Relaxed structures from a DFT study of the reaction BH2* → BH* + H* (decomposition of an adsorbed fragment; the group's H moves to a surface Si atom that is three or more bonds from its site, and its B atom bonds to a surface Si atom that is two bonds from its site) at the two atoms of one dimer (Si-BH2 and Si-H) on otherwise clean Si(001)-2×1, with one P atom just under the site

They can include metastable forms and reference structures, such as a clean host or a free molecule. Learned potentials proposed many of the starting structures, and made any amorphous part.

A slab (BH35PSi111, net moment 1 μB), relaxed in r2SCAN+rVV10 with the first 64 atoms held:
148
Lattice="15.3748 0 0 0 15.3748 0 0 0 25" pbc="T T F"
H 1.922 0.789 6
H 5.766 0.789 6
H 9.609 0.789 6
H 13.453 0.789 6
H 1.922 3.055 6
H 5.766 3.055 6
H 9.609 3.055 6
H 13.453 3.055 6
H 1.922 4.633 6
H 5.766 4.633 6
H 9.609 4.633 6
H 13.453 4.633 6
H 1.922 6.899 6
H 5.766 6.899 6
H 9.609 6.899 6
H 13.453 6.899 6
H 1.922 8.476 6
H 5.766 8.476 6
H 9.609 8.476 6
H 13.453 8.476 6
H 1.922 10.742 6
H 5.766 10.742 6
H 9.609 10.742 6
H 13.453 10.742 6
H 1.922 12.32 6
H 5.766 12.32 6
H 9.609 12.32 6
H 13.453 12.32 6
H 1.922 14.586 6
H 5.766 14.586 6
H 9.609 14.586 6
H 13.453 14.586 6
Si 1.922 1.922 6.968
Si 5.766 1.922 6.968
Si 9.609 1.922 6.968
Si 13.453 1.922 6.968
Si 1.922 5.766 6.968
Si 5.766 5.766 6.968
Si 9.609 5.766 6.968
Si 13.453 5.766 6.968
Si 1.922 9.609 6.968
Si 5.766 9.609 6.968
Si 9.609 9.609 6.968
Si 13.453 9.609 6.968
Si 1.922 13.453 6.968
Si 5.766 13.453 6.968
Si 9.609 13.453 6.968
Si 13.453 13.453 6.968
Si 0 1.922 8.327
Si 3.844 1.922 8.327
Si 7.687 1.922 8.327
Si 11.531 1.922 8.327
Si 0 5.766 8.327
Si 3.844 5.766 8.327
Si 7.687 5.766 8.327
Si 11.531 5.766 8.327
Si 0 9.609 8.327
Si 3.844 9.609 8.327
Si 7.687 9.609 8.327
Si 11.531 9.609 8.327
Si 0 13.453 8.327
Si 3.844 13.453 8.327
Si 7.687 13.453 8.327
Si 11.531 13.453 8.327
Si 3.906 0.002 9.689
Si 7.67 0.004 9.695
Si 11.561 0.009 9.712
Si 15.341 0.001 9.694
Si 3.86 3.84 9.676
Si 7.641 3.84 9.669
Si 11.579 3.832 9.667
Si 15.328 3.841 9.678
Si 3.895 7.693 9.666
Si 7.666 7.693 9.661
Si 11.611 7.696 9.666
Si 15.366 7.689 9.683
Si 3.866 11.528 9.696
Si 7.63 11.526 9.697
Si 11.523 11.523 9.707
Si 15.303 11.531 9.686
Si 1.944 0 10.939
Si 1.904 3.847 10.945
Si 9.611 3.792 10.9
Si 1.959 7.692 10.943
Si 9.643 7.738 10.887
Si 1.885 11.534 10.941
Si 9.605 0.026 11.008
Si 9.56 11.498 11.004
Si 5.748 3.81 11.11
Si 13.449 3.829 11.131
Si 5.781 7.73 11.098
Si 13.49 7.693 11.133
Si 5.796 0.004 11.153
Si 13.458 0.005 11.165
Si 5.748 11.521 11.163
Si 13.413 11.529 11.15
Si 9.731 5.768 12.07
Si 1.919 1.922 12.267
Si 1.981 5.771 12.271
Si 1.914 9.614 12.269
Si 9.532 9.56 12.341
Si 9.58 13.449 12.298
Si 1.914 13.455 12.27
Si 9.579 1.965 12.36
Si 5.773 5.777 12.421
Si 13.506 5.759 12.509
Si 5.775 1.928 12.573
Si 13.434 1.933 12.58
Si 5.779 9.594 12.585
Si 13.443 9.601 12.559
Si 13.433 13.448 12.57
Si 5.762 13.453 12.561
P 7.894 5.785 13.35
Si 11.45 5.758 13.688
Si 3.736 1.808 13.794
Si 11.395 1.901 13.849
Si 0.108 2.036 13.807
Si 0.148 5.659 13.791
Si 3.813 5.875 13.821
Si 3.733 9.497 13.797
Si 11.399 9.52 13.804
Si 0.103 9.713 13.812
Si 0.098 13.347 13.808
Si 7.776 13.359 13.834
Si 11.394 13.538 13.823
Si 3.731 13.56 13.803
Si 7.748 2.139 13.918
Si 7.766 9.479 13.923
Si 0.989 0.002 14.538
Si 2.892 3.848 14.532
Si 1.017 7.689 14.533
Si 2.859 11.527 14.542
Si 8.641 0.057 14.587
Si 10.48 11.517 14.564
Si 10.719 3.906 14.879
Si 8.338 4.266 15.022
Si 8.292 7.321 15.012
Si 10.701 7.58 14.96
Si 10.86 0.02 15.194
Si 8.274 11.459 15.203
Si 3.213 0 15.263
Si 0.666 3.853 15.258
Si 3.242 7.69 15.269
Si 0.634 11.531 15.26
H 6.379 5.763 16.067
B 7.575 5.781 16.285
H 11.246 7.529 16.348
H 7.895 5.782 17.438

A slab (BH35PSi111, net moment 1 μB), relaxed in r2SCAN+rVV10 with the first 64 atoms held:
148
Lattice="15.3748 0 0 0 15.3748 0 0 0 25" pbc="T T F"
H 1.922 0.789 6
H 5.766 0.789 6
H 9.609 0.789 6
H 13.453 0.789 6
H 1.922 3.055 6
H 5.766 3.055 6
H 9.609 3.055 6
H 13.453 3.055 6
H 1.922 4.633 6
H 5.766 4.633 6
H 9.609 4.633 6
H 13.453 4.633 6
H 1.922 6.899 6
H 5.766 6.899 6
H 9.609 6.899 6
H 13.453 6.899 6
H 1.922 8.476 6
H 5.766 8.476 6
H 9.609 8.476 6
H 13.453 8.476 6
H 1.922 10.742 6
H 5.766 10.742 6
H 9.609 10.742 6
H 13.453 10.742 6
H 1.922 12.32 6
H 5.766 12.32 6
H 9.609 12.32 6
H 13.453 12.32 6
H 1.922 14.586 6
H 5.766 14.586 6
H 9.609 14.586 6
H 13.453 14.586 6
Si 1.922 1.922 6.968
Si 5.766 1.922 6.968
Si 9.609 1.922 6.968
Si 13.453 1.922 6.968
Si 1.922 5.766 6.968
Si 5.766 5.766 6.968
Si 9.609 5.766 6.968
Si 13.453 5.766 6.968
Si 1.922 9.609 6.968
Si 5.766 9.609 6.968
Si 9.609 9.609 6.968
Si 13.453 9.609 6.968
Si 1.922 13.453 6.968
Si 5.766 13.453 6.968
Si 9.609 13.453 6.968
Si 13.453 13.453 6.968
Si 0 1.922 8.327
Si 3.844 1.922 8.327
Si 7.687 1.922 8.327
Si 11.531 1.922 8.327
Si 0 5.766 8.327
Si 3.844 5.766 8.327
Si 7.687 5.766 8.327
Si 11.531 5.766 8.327
Si 0 9.609 8.327
Si 3.844 9.609 8.327
Si 7.687 9.609 8.327
Si 11.531 9.609 8.327
Si 0 13.453 8.327
Si 3.844 13.453 8.327
Si 7.687 13.453 8.327
Si 11.531 13.453 8.327
Si 3.911 0.005 9.689
Si 7.672 0.001 9.695
Si 11.557 0.004 9.708
Si 15.346 0 9.692
Si 3.86 3.839 9.678
Si 7.657 3.84 9.671
Si 11.579 3.84 9.672
Si 15.34 3.844 9.68
Si 3.861 7.695 9.656
Si 7.663 7.69 9.661
Si 11.58 7.688 9.681
Si 15.334 7.686 9.68
Si 3.873 11.531 9.697
Si 7.652 11.531 9.696
Si 11.538 11.524 9.7
Si 15.325 11.53 9.684
Si 1.951 0.001 10.937
Si 9.617 3.801 10.926
Si 1.923 7.69 10.935
Si 9.613 7.689 10.93
Si 9.603 0.01 11.007
Si 1.913 3.844 10.964
Si 1.903 11.532 10.958
Si 9.586 11.507 11.004
Si 5.758 3.806 11.097
Si 13.46 3.835 11.122
Si 5.754 7.739 11.059
Si 13.46 7.678 11.144
Si 13.435 11.525 11.134
Si 5.8 0.022 11.157
Si 13.46 0.004 11.151
Si 5.765 11.547 11.15
Si 9.73 5.737 12.183
Si 1.938 1.913 12.278
Si 9.614 1.943 12.333
Si 1.923 5.782 12.269
Si 1.882 9.599 12.265
Si 9.576 9.561 12.316
Si 9.598 13.444 12.317
Si 1.924 13.461 12.276
Si 5.732 5.792 12.368
Si 13.467 5.744 12.533
Si 5.764 9.604 12.536
Si 13.453 9.606 12.543
Si 13.456 13.444 12.546
Si 5.796 1.947 12.593
Si 13.448 1.932 12.551
Si 5.76 13.471 12.567
P 7.798 5.812 13.399
Si 3.728 9.58 13.748
Si 3.754 1.798 13.813
Si 0.108 2.021 13.795
Si 11.432 2.048 13.808
Si 0.124 5.696 13.787
Si 11.437 5.655 13.781
Si 3.789 5.808 13.764
Si 7.756 9.48 13.844
Si 11.418 9.556 13.777
Si 0.102 9.672 13.797
Si 0.102 13.36 13.803
Si 11.434 13.443 13.804
Si 7.78 13.468 13.827
Si 3.734 13.586 13.82
Si 7.821 2.081 13.881
Si 0.992 0.004 14.545
Si 2.845 3.809 14.518
Si 2.812 11.576 14.529
Si 10.786 0.051 14.84
Si 8.483 0.064 14.908
Si 10.834 7.601 14.939
Si 0.689 7.682 14.893
Si 8.43 11.478 14.908
Si 10.742 11.492 14.889
Si 8.688 4.053 15
Si 8.445 7.461 14.958
Si 3.073 7.693 14.997
Si 0.636 3.855 15.208
Si 0.602 11.522 15.219
Si 3.217 0.008 15.291
Si 11.016 3.872 15.264
B 7.637 5.683 15.447
H 6.459 5.612 15.661
H 11.283 7.581 16.362
H 3.635 7.695 16.377

A slab (BH35PSi111, net moment 1 μB), relaxed in r2SCAN+rVV10 with the first 64 atoms held:
148
Lattice="15.3748 0 0 0 15.3748 0 0 0 25" pbc="T T F"
H 1.922 0.789 6
H 5.766 0.789 6
H 9.609 0.789 6
H 13.453 0.789 6
H 1.922 3.055 6
H 5.766 3.055 6
H 9.609 3.055 6
H 13.453 3.055 6
H 1.922 4.633 6
H 5.766 4.633 6
H 9.609 4.633 6
H 13.453 4.633 6
H 1.922 6.899 6
H 5.766 6.899 6
H 9.609 6.899 6
H 13.453 6.899 6
H 1.922 8.476 6
H 5.766 8.476 6
H 9.609 8.476 6
H 13.453 8.476 6
H 1.922 10.742 6
H 5.766 10.742 6
H 9.609 10.742 6
H 13.453 10.742 6
H 1.922 12.32 6
H 5.766 12.32 6
H 9.609 12.32 6
H 13.453 12.32 6
H 1.922 14.586 6
H 5.766 14.586 6
H 9.609 14.586 6
H 13.453 14.586 6
Si 1.922 1.922 6.968
Si 5.766 1.922 6.968
Si 9.609 1.922 6.968
Si 13.453 1.922 6.968
Si 1.922 5.766 6.968
Si 5.766 5.766 6.968
Si 9.609 5.766 6.968
Si 13.453 5.766 6.968
Si 1.922 9.609 6.968
Si 5.766 9.609 6.968
Si 9.609 9.609 6.968
Si 13.453 9.609 6.968
Si 1.922 13.453 6.968
Si 5.766 13.453 6.968
Si 9.609 13.453 6.968
Si 13.453 13.453 6.968
Si 0 1.922 8.327
Si 3.844 1.922 8.327
Si 7.687 1.922 8.327
Si 11.531 1.922 8.327
Si 0 5.766 8.327
Si 3.844 5.766 8.327
Si 7.687 5.766 8.327
Si 11.531 5.766 8.327
Si 0 9.609 8.327
Si 3.844 9.609 8.327
Si 7.687 9.609 8.327
Si 11.531 9.609 8.327
Si 0 13.453 8.327
Si 3.844 13.453 8.327
Si 7.687 13.453 8.327
Si 11.531 13.453 8.327
Si 3.911 0.005 9.689
Si 7.674 0 9.697
Si 11.553 0.003 9.714
Si 15.343 0 9.693
Si 3.86 3.839 9.678
Si 7.651 3.843 9.674
Si 11.574 3.841 9.672
Si 15.33 3.843 9.673
Si 3.874 7.694 9.655
Si 7.667 7.691 9.666
Si 11.58 7.69 9.686
Si 15.345 7.686 9.685
Si 3.873 11.53 9.694
Si 7.644 11.528 9.695
Si 11.542 11.523 9.694
Si 15.318 11.531 9.675
Si 1.949 0.002 10.936
Si 1.902 3.843 10.945
Si 9.613 3.804 10.926
Si 1.941 7.69 10.936
Si 9.615 7.698 10.945
Si 1.895 11.534 10.938
Si 9.6 0.005 11.022
Si 9.587 11.506 10.985
Si 5.752 3.812 11.109
Si 13.457 3.835 11.122
Si 5.762 7.736 11.069
Si 13.468 7.68 11.144
Si 13.437 11.526 11.128
Si 5.8 0.018 11.155
Si 13.459 0.004 11.157
Si 5.759 11.536 11.157
Si 9.735 5.739 12.188
Si 1.931 1.919 12.271
Si 9.61 1.948 12.341
Si 1.957 5.772 12.264
Si 1.913 9.61 12.26
Si 9.573 9.579 12.317
Si 9.597 13.427 12.315
Si 1.925 13.457 12.265
Si 5.721 5.795 12.391
Si 13.471 5.746 12.532
Si 13.453 9.609 12.539
Si 13.461 13.438 12.545
Si 5.798 1.943 12.59
Si 13.45 1.936 12.556
Si 5.753 9.595 12.553
Si 5.767 13.467 12.56
P 7.801 5.804 13.402
Si 3.751 1.812 13.799
Si 0.112 2.038 13.8
Si 11.433 2.06 13.814
Si 0.128 5.656 13.793
Si 11.443 5.659 13.786
Si 3.785 5.884 13.809
Si 3.724 9.499 13.79
Si 7.757 9.504 13.848
Si 11.418 9.585 13.773
Si 0.104 9.714 13.8
Si 0.112 13.346 13.799
Si 7.787 13.434 13.821
Si 11.44 13.406 13.802
Si 3.736 13.572 13.803
Si 7.817 2.072 13.889
Si 0.988 0.007 14.536
Si 2.887 3.847 14.525
Si 1.002 7.686 14.529
Si 2.856 11.538 14.527
Si 10.751 0.037 14.762
Si 8.471 0.041 14.904
Si 8.451 7.474 14.946
Si 10.842 7.617 14.925
Si 8.671 4.064 15.001
Si 8.379 11.474 15.036
Si 10.78 11.488 14.978
Si 3.214 0.006 15.267
Si 0.666 3.851 15.253
Si 11.005 3.881 15.273
Si 3.231 7.695 15.267
Si 0.636 11.53 15.25
B 7.639 5.707 15.462
H 6.46 5.648 15.67
H 11.289 7.601 16.35
H 7.874 11.492 16.439

A slab (BH35PSi111, net moment 1 μB), relaxed in r2SCAN+rVV10 with the first 64 atoms held:
148
Lattice="15.3748 0 0 0 15.3748 0 0 0 25" pbc="T T F"
H 1.922 0.789 6
H 5.766 0.789 6
H 9.609 0.789 6
H 13.453 0.789 6
H 1.922 3.055 6
H 5.766 3.055 6
H 9.609 3.055 6
H 13.453 3.055 6
H 1.922 4.633 6
H 5.766 4.633 6
H 9.609 4.633 6
H 13.453 4.633 6
H 1.922 6.899 6
H 5.766 6.899 6
H 9.609 6.899 6
H 13.453 6.899 6
H 1.922 8.476 6
H 5.766 8.476 6
H 9.609 8.476 6
H 13.453 8.476 6
H 1.922 10.742 6
H 5.766 10.742 6
H 9.609 10.742 6
H 13.453 10.742 6
H 1.922 12.32 6
H 5.766 12.32 6
H 9.609 12.32 6
H 13.453 12.32 6
H 1.922 14.586 6
H 5.766 14.586 6
H 9.609 14.586 6
H 13.453 14.586 6
Si 1.922 1.922 6.968
Si 5.766 1.922 6.968
Si 9.609 1.922 6.968
Si 13.453 1.922 6.968
Si 1.922 5.766 6.968
Si 5.766 5.766 6.968
Si 9.609 5.766 6.968
Si 13.453 5.766 6.968
Si 1.922 9.609 6.968
Si 5.766 9.609 6.968
Si 9.609 9.609 6.968
Si 13.453 9.609 6.968
Si 1.922 13.453 6.968
Si 5.766 13.453 6.968
Si 9.609 13.453 6.968
Si 13.453 13.453 6.968
Si 0 1.922 8.327
Si 3.844 1.922 8.327
Si 7.687 1.922 8.327
Si 11.531 1.922 8.327
Si 0 5.766 8.327
Si 3.844 5.766 8.327
Si 7.687 5.766 8.327
Si 11.531 5.766 8.327
Si 0 9.609 8.327
Si 3.844 9.609 8.327
Si 7.687 9.609 8.327
Si 11.531 9.609 8.327
Si 0 13.453 8.327
Si 3.844 13.453 8.327
Si 7.687 13.453 8.327
Si 11.531 13.453 8.327
Si 3.918 0.003 9.691
Si 7.677 0.001 9.696
Si 11.572 0.005 9.702
Si 15.353 0 9.69
Si 3.857 3.839 9.679
Si 7.651 3.841 9.672
Si 11.572 3.838 9.677
Si 15.333 3.843 9.684
Si 3.865 7.697 9.657
Si 7.665 7.691 9.666
Si 11.583 7.688 9.679
Si 15.338 7.686 9.678
Si 3.868 11.531 9.696
Si 7.637 11.529 9.691
Si 11.534 11.525 9.698
Si 15.321 11.532 9.685
Si 1.957 0 10.937
Si 9.606 3.795 10.93
Si 1.926 7.691 10.934
Si 9.62 7.681 10.933
Si 9.62 0.006 10.994
Si 1.909 3.844 10.964
Si 1.899 11.533 10.958
Si 9.572 11.494 10.989
Si 5.753 3.81 11.1
Si 13.451 3.828 11.132
Si 13.464 7.677 11.14
Si 5.757 7.752 11.067
Si 13.428 11.533 11.134
Si 5.809 0.016 11.165
Si 13.471 0.004 11.15
Si 5.755 11.546 11.153
Si 9.724 5.729 12.193
Si 1.938 1.913 12.278
Si 9.639 1.933 12.337
Si 1.921 5.783 12.269
Si 1.882 9.599 12.264
Si 9.553 9.555 12.316
Si 9.594 13.435 12.295
Si 1.923 13.462 12.277
Si 5.726 5.801 12.366
Si 13.466 5.745 12.533
Si 13.459 9.61 12.53
Si 5.797 1.947 12.593
Si 13.44 1.921 12.564
Si 5.778 9.615 12.555
Si 5.772 13.465 12.577
Si 13.444 13.45 12.551
P 7.788 5.854 13.39
Si 3.728 9.584 13.749
Si 3.754 1.796 13.816
Si 0.108 2.018 13.796
Si 11.425 1.96 13.839
Si 0.122 5.694 13.788
Si 11.439 5.658 13.786
Si 3.786 5.813 13.766
Si 11.429 9.548 13.767
Si 0.101 9.676 13.795
Si 0.098 13.362 13.803
Si 7.797 13.356 13.841
Si 11.42 13.545 13.818
Si 3.735 13.584 13.822
Si 7.821 2.098 13.891
Si 7.774 9.571 13.879
Si 0.995 0.003 14.548
Si 2.844 3.811 14.516
Si 2.802 11.577 14.529
Si 8.711 0.03 14.578
Si 10.502 11.533 14.551
Si 8.415 7.493 14.944
Si 10.804 7.606 14.94
Si 0.679 7.684 14.892
Si 8.738 4.053 15.015
Si 3.064 7.698 14.997
Si 10.927 0.041 15.17
Si 11.047 3.84 15.233
Si 0.637 3.853 15.212
Si 0.592 11.524 15.224
Si 8.297 11.482 15.242
Si 3.221 0.005 15.295
B 7.655 5.673 15.419
H 6.484 5.575 15.657
H 11.257 7.61 16.361
H 3.623 7.698 16.378

A slab (BH35PSi111, net moment 1 μB), relaxed in r2SCAN+rVV10 with the first 64 atoms held:
148
Lattice="15.3748 0 0 0 15.3748 0 0 0 25" pbc="T T F"
H 1.922 0.789 6
H 5.766 0.789 6
H 9.609 0.789 6
H 13.453 0.789 6
H 1.922 3.055 6
H 5.766 3.055 6
H 9.609 3.055 6
H 13.453 3.055 6
H 1.922 4.633 6
H 5.766 4.633 6
H 9.609 4.633 6
H 13.453 4.633 6
H 1.922 6.899 6
H 5.766 6.899 6
H 9.609 6.899 6
H 13.453 6.899 6
H 1.922 8.476 6
H 5.766 8.476 6
H 9.609 8.476 6
H 13.453 8.476 6
H 1.922 10.742 6
H 5.766 10.742 6
H 9.609 10.742 6
H 13.453 10.742 6
H 1.922 12.32 6
H 5.766 12.32 6
H 9.609 12.32 6
H 13.453 12.32 6
H 1.922 14.586 6
H 5.766 14.586 6
H 9.609 14.586 6
H 13.453 14.586 6
Si 1.922 1.922 6.968
Si 5.766 1.922 6.968
Si 9.609 1.922 6.968
Si 13.453 1.922 6.968
Si 1.922 5.766 6.968
Si 5.766 5.766 6.968
Si 9.609 5.766 6.968
Si 13.453 5.766 6.968
Si 1.922 9.609 6.968
Si 5.766 9.609 6.968
Si 9.609 9.609 6.968
Si 13.453 9.609 6.968
Si 1.922 13.453 6.968
Si 5.766 13.453 6.968
Si 9.609 13.453 6.968
Si 13.453 13.453 6.968
Si 0 1.922 8.327
Si 3.844 1.922 8.327
Si 7.687 1.922 8.327
Si 11.531 1.922 8.327
Si 0 5.766 8.327
Si 3.844 5.766 8.327
Si 7.687 5.766 8.327
Si 11.531 5.766 8.327
Si 0 9.609 8.327
Si 3.844 9.609 8.327
Si 7.687 9.609 8.327
Si 11.531 9.609 8.327
Si 0 13.453 8.327
Si 3.844 13.453 8.327
Si 7.687 13.453 8.327
Si 11.531 13.453 8.327
Si 3.898 0.002 9.69
Si 7.667 0.002 9.698
Si 11.558 0.009 9.713
Si 15.339 0.002 9.695
Si 3.857 3.84 9.676
Si 7.638 3.84 9.665
Si 11.586 3.833 9.663
Si 15.334 3.841 9.678
Si 3.891 7.693 9.669
Si 7.664 7.693 9.661
Si 11.616 7.697 9.662
Si 15.369 7.689 9.683
Si 3.865 11.528 9.696
Si 7.633 11.527 9.699
Si 11.525 11.524 9.71
Si 15.308 11.531 9.687
Si 1.938 -0.001 10.946
Si 9.612 3.786 10.886
Si 9.645 7.739 10.879
Si 1.889 11.534 10.947
Si 9.6 0.02 11.011
Si 1.906 3.842 10.953
Si 1.955 7.693 10.951
Si 9.563 11.509 11.01
Si 5.747 3.805 11.107
Si 13.453 3.826 11.129
Si 5.782 7.729 11.102
Si 13.491 7.699 11.131
Si 13.455 0.008 11.164
Si 5.748 11.523 11.162
Si 13.417 11.537 11.15
Si 5.791 15.373 11.154
Si 9.746 5.765 12.046
Si 1.911 1.918 12.274
Si 9.576 1.961 12.343
Si 1.976 5.768 12.27
Si 1.916 9.615 12.274
Si 9.547 9.561 12.332
Si 1.911 13.454 12.274
Si 9.58 13.451 12.325
Si 5.76 5.769 12.418
Si 13.515 5.762 12.5
Si 5.756 1.924 12.571
Si 13.427 1.936 12.58
Si 5.768 9.596 12.585
Si 13.455 9.607 12.553
Si 5.755 13.451 12.567
Si 13.433 13.454 12.572
P 7.903 5.778 13.334
Si 11.449 5.761 13.671
Si 3.725 1.802 13.8
Si 11.373 1.897 13.839
Si 0.098 2.033 13.809
Si 0.149 5.664 13.793
Si 3.801 5.868 13.822
Si 3.729 9.502 13.804
Si 11.409 9.555 13.79
Si 0.107 9.718 13.813
Si 0.098 13.353 13.805
Si 7.765 13.363 13.847
Si 3.723 13.556 13.805
Si 11.405 13.558 13.842
Si 7.744 2.084 13.894
Si 7.772 9.536 13.908
Si 0.979 0.005 14.541
Si 2.884 3.84 14.527
Si 1.009 7.693 14.533
Si 2.852 11.529 14.543
Si 8.641 0.035 14.614
Si 10.498 11.543 14.58
Si 10.784 3.914 14.935
Si 8.322 7.348 14.942
Si 10.738 7.594 14.936
Si 8.375 4.242 14.959
Si 10.875 0.038 15.238
Si 8.282 11.473 15.231
Si 0.66 3.852 15.255
Si 3.236 7.689 15.268
Si 0.628 11.538 15.262
Si 3.204 15.37 15.267
H 11.256 4.032 16.347
B 8.021 5.795 16.255
H 11.239 7.518 16.34
H 7.844 5.796 17.432

A slab (BH35PSi111, net moment 1 μB), relaxed in r2SCAN+rVV10 with the first 64 atoms held:
148
Lattice="15.3748 0 0 0 15.3748 0 0 0 25" pbc="T T F"
H 1.922 0.789 6
H 5.766 0.789 6
H 9.609 0.789 6
H 13.453 0.789 6
H 1.922 3.055 6
H 5.766 3.055 6
H 9.609 3.055 6
H 13.453 3.055 6
H 1.922 4.633 6
H 5.766 4.633 6
H 9.609 4.633 6
H 13.453 4.633 6
H 1.922 6.899 6
H 5.766 6.899 6
H 9.609 6.899 6
H 13.453 6.899 6
H 1.922 8.476 6
H 5.766 8.476 6
H 9.609 8.476 6
H 13.453 8.476 6
H 1.922 10.742 6
H 5.766 10.742 6
H 9.609 10.742 6
H 13.453 10.742 6
H 1.922 12.32 6
H 5.766 12.32 6
H 9.609 12.32 6
H 13.453 12.32 6
H 1.922 14.586 6
H 5.766 14.586 6
H 9.609 14.586 6
H 13.453 14.586 6
Si 1.922 1.922 6.968
Si 5.766 1.922 6.968
Si 9.609 1.922 6.968
Si 13.453 1.922 6.968
Si 1.922 5.766 6.968
Si 5.766 5.766 6.968
Si 9.609 5.766 6.968
Si 13.453 5.766 6.968
Si 1.922 9.609 6.968
Si 5.766 9.609 6.968
Si 9.609 9.609 6.968
Si 13.453 9.609 6.968
Si 1.922 13.453 6.968
Si 5.766 13.453 6.968
Si 9.609 13.453 6.968
Si 13.453 13.453 6.968
Si 0 1.922 8.327
Si 3.844 1.922 8.327
Si 7.687 1.922 8.327
Si 11.531 1.922 8.327
Si 0 5.766 8.327
Si 3.844 5.766 8.327
Si 7.687 5.766 8.327
Si 11.531 5.766 8.327
Si 0 9.609 8.327
Si 3.844 9.609 8.327
Si 7.687 9.609 8.327
Si 11.531 9.609 8.327
Si 0 13.453 8.327
Si 3.844 13.453 8.327
Si 7.687 13.453 8.327
Si 11.531 13.453 8.327
Si 3.892 0.001 9.693
Si 7.665 0.002 9.695
Si 11.573 0.007 9.704
Si 15.351 0 9.69
Si 3.845 3.84 9.671
Si 7.636 3.843 9.668
Si 11.577 3.84 9.674
Si 15.341 3.841 9.68
Si 3.874 7.694 9.669
Si 7.661 7.69 9.668
Si 11.602 7.689 9.674
Si 15.368 7.689 9.678
Si 3.863 11.529 9.695
Si 7.63 11.528 9.696
Si 11.538 11.525 9.702
Si 15.324 11.533 9.687
Si 9.6 3.808 10.913
Si 9.631 7.713 10.912
Si 9.612 0.011 10.988
Si 1.909 3.84 10.968
Si 1.943 7.694 10.961
Si 1.899 11.536 10.961
Si 9.571 11.511 10.988
Si 1.937 15.373 10.96
Si 5.736 3.807 11.095
Si 13.456 3.826 11.126
Si 5.77 7.734 11.093
Si 13.492 7.696 11.123
Si 13.43 11.539 11.14
Si 13.47 0.002 11.151
Si 5.746 11.529 11.158
Si 5.79 15.37 11.151
Si 9.733 5.76 12.152
Si 1.917 1.917 12.284
Si 9.605 1.947 12.319
Si 1.967 5.77 12.274
Si 1.92 9.614 12.279
Si 9.564 9.572 12.316
Si 9.592 13.448 12.307
Si 1.915 13.455 12.284
Si 5.694 5.772 12.398
Si 13.536 5.764 12.495
Si 13.483 9.61 12.534
Si 5.735 1.929 12.555
Si 13.459 1.922 12.563
Si 5.749 9.603 12.573
Si 5.75 13.451 12.568
Si 13.456 13.455 12.562
P 7.806 5.781 13.4
Si 11.494 5.763 13.7
Si 3.722 1.806 13.809
Si 11.415 1.88 13.81
Si 0.112 2.024 13.813
Si 7.747 2.059 13.837
Si 0.155 5.662 13.798
Si 3.775 5.873 13.825
Si 3.723 9.508 13.807
Si 11.443 9.57 13.764
Si 0.117 9.714 13.813
Si 0.107 13.352 13.812
Si 7.775 13.352 13.831
Si 3.723 13.557 13.812
Si 11.423 13.56 13.82
Si 7.769 9.575 13.86
Si 0.978 -0.001 14.539
Si 2.883 3.841 14.521
Si 1.004 7.691 14.523
Si 2.855 11.533 14.535
Si 8.679 0.022 14.589
Si 10.512 11.548 14.564
Si 10.871 3.878 14.936
Si 8.483 4.072 14.945
Si 8.42 7.496 14.934
Si 10.81 7.631 14.938
Si 10.901 0.033 15.216
Si 8.3 11.479 15.229
Si 0.662 3.848 15.257
Si 3.226 7.695 15.27
Si 0.633 11.533 15.262
Si 3.201 15.37 15.271
B 7.579 5.765 15.504
H 6.392 5.747 15.666
H 11.288 7.58 16.35
H 11.317 3.974 16.357
